Relaxed point defects in Gd2O3 (Ia-3)

Each is one defect in a periodic cell, named by the atoms that it adds and removes. Nearby atoms may have rearranged, and its site needn't be the most stable one. Unless it was free, the lattice is the bulk crystal's, which may come from another functional.

One interstitial O atom (Gd16O25), relaxed in r2SCAN with the lattice free:
41
Lattice="-5.3759 -5.3728 5.3802 5.3949 -5.4489 -5.4372 5.4492 -5.3918 5.4345" pbc="T T T"
Gd 3.044 -5.405 -2.718
O 6.493 -9.302 -1.433
O 4.361 -6.927 -1.448
O 1.575 -9.432 -1.119
O 3.917 -4.017 -1.068
Gd 8.129 -8.455 -0.022
Gd 2.717 -7.756 -0.05
Gd 0.025 -5.389 -0.028
Gd 0.027 -10.718 0.056
O 3.9 -9.438 1.026
O 1.556 -4.005 1.095
O -1.061 -9.238 1.37
O 1.089 -6.908 1.372
O 3.972 -6.477 1.4
O 1.458 -11.893 1.472
O 6.847 -9.785 1.471
O -1.396 -4.318 1.485
Gd 5.376 -8.168 2.244
Gd 0.013 -2.695 2.357
Gd 3.09 -10.813 2.699
Gd 2.439 -5.393 2.7
Gd 5.486 -13.515 3.032
Gd 0.041 -8.062 3.025
O 5.617 -6.334 3.553
O 1.458 -9.698 3.843
O 6.866 -11.871 3.892
O -1.359 -6.449 3.89
O 4.017 -4.236 3.924
O 4.381 -9.285 3.976
O 6.711 -7.2 4.016
O 3.964 -12.176 4.319
O 1.57 -6.778 4.312
Gd 0.067 -10.79 5.363
Gd 2.776 -8.404 5.388
Gd 0.057 -5.378 5.379
Gd -2.546 -7.773 5.483
O 1.581 -12.189 6.425
O 3.942 -6.753 6.517
O 1.139 -9.248 6.781
O -0.988 -6.898 6.832
Gd 2.401 -10.788 8.088
